Relaxed crystal structures

CaMn6GaGe5 (P-6m2), relaxed in r2SCAN:
{"group": "P-6m2", "cell": {"a": 5.363, "c": 8.212}, "sites": [["Ca", "1a", 0, 0, 0], ["Mn", "6n", 0.5014, 0.4986, 0.2501], ["Ga", "1d", "1/3", "2/3", 0.5], ["Ge", "1c", "1/3", "2/3", 0], ["Ge", "1e", "2/3", "1/3", 0], ["Ge", "1f", "2/3", "1/3", 0.5], ["Ge", "2g", 0, 0, 0.3476]]}

TmMn6InSn5 (P-6m2), relaxed in r2SCAN:
{"group": "P-6m2", "cell": {"a": 5.627, "c": 9.162}, "sites": [["Tm", "1a", 0, 0, 0], ["Mn", "6n", 0.4993, 0.5007, 0.2452], ["In", "1d", "1/3", "2/3", 0.5], ["Sn", "1c", "1/3", "2/3", 0], ["Sn", "1e", "2/3", "1/3", 0], ["Sn", "1f", "2/3", "1/3", 0.5], ["Sn", "2g", 0, 0, 0.337]]}

Tm2Mn12InSn11 (P-6m2), relaxed in r2SCAN:
{"group": "P-6m2", "cell": {"a": 5.655, "c": 18.307}, "sites": [["Tm", "2g", 0, 0, 0.25], ["Mn", "6n", 0.5, 0.5, 0.1279], ["Mn", "6n", 0.5001, 0.4999, 0.3738], ["In", "1c", "1/3", "2/3", 0], ["Sn", "1d", "1/3", "2/3", 0.5], ["Sn", "1e", "2/3", "1/3", 0], ["Sn", "1f", "2/3", "1/3", 0.5], ["Sn", "2g", 0, 0, 0.0828], ["Sn", "2g", 0, 0, 0.417], ["Sn", "2h", "1/3", "2/3", 0.251], ["Sn", "2i", "2/3", "1/3", 0.251]]}

Zr2Mn12GaSn11 (P-6m2), relaxed in r2SCAN:
{"group": "P-6m2", "cell": {"a": 5.547, "c": 18.155}, "sites": [["Zr", "1a", 0, 0, 0], ["Zr", "1b", 0, 0, 0.5], ["Mn", "6n", 0.4972, 0.5028, 0.1182], ["Mn", "6n", 0.5001, 0.4999, 0.3764], ["Ga", "1c", "1/3", "2/3", 0], ["Sn", "1d", "1/3", "2/3", 0.5], ["Sn", "1e", "2/3", "1/3", 0], ["Sn", "1f", "2/3", "1/3", 0.5], ["Sn", "2g", 0, 0, 0.164], ["Sn", "2g", 0, 0, 0.3345], ["Sn", "2h", "1/3", "2/3", 0.2482], ["Sn", "2i", "2/3", "1/3", 0.2474]]}

DyMn6GaGe5 (P-6m2), relaxed in r2SCAN:
{"group": "P-6m2", "cell": {"a": 5.275, "c": 8.229}, "sites": [["Dy", "1a", 0, 0, 0], ["Mn", "6n", 0.5007, 0.4993, 0.25], ["Ga", "1d", "1/3", "2/3", 0.5], ["Ge", "1c", "1/3", "2/3", 0], ["Ge", "1e", "2/3", "1/3", 0], ["Ge", "1f", "2/3", "1/3", 0.5], ["Ge", "2g", 0, 0, 0.3472]]}

Sc2Mn12GaGe11 (P-6m2), relaxed in r2SCAN:
{"group": "P-6m2", "cell": {"a": 5.127, "c": 16.253}, "sites": [["Sc", "2g", 0, 0, 0.2505], ["Mn", "6n", 0.5, 0.5, 0.3758], ["Mn", "6n", 0.5005, 0.4995, 0.1269], ["Ga", "1c", "1/3", "2/3", 0], ["Ge", "1d", "1/3", "2/3", 0.5], ["Ge", "1e", "2/3", "1/3", 0], ["Ge", "1f", "2/3", "1/3", 0.5], ["Ge", "2g", 0, 0, 0.0812], ["Ge", "2g", 0, 0, 0.4196], ["Ge", "2h", "1/3", "2/3", 0.2512], ["Ge", "2i", "2/3", "1/3", 0.2515]]}
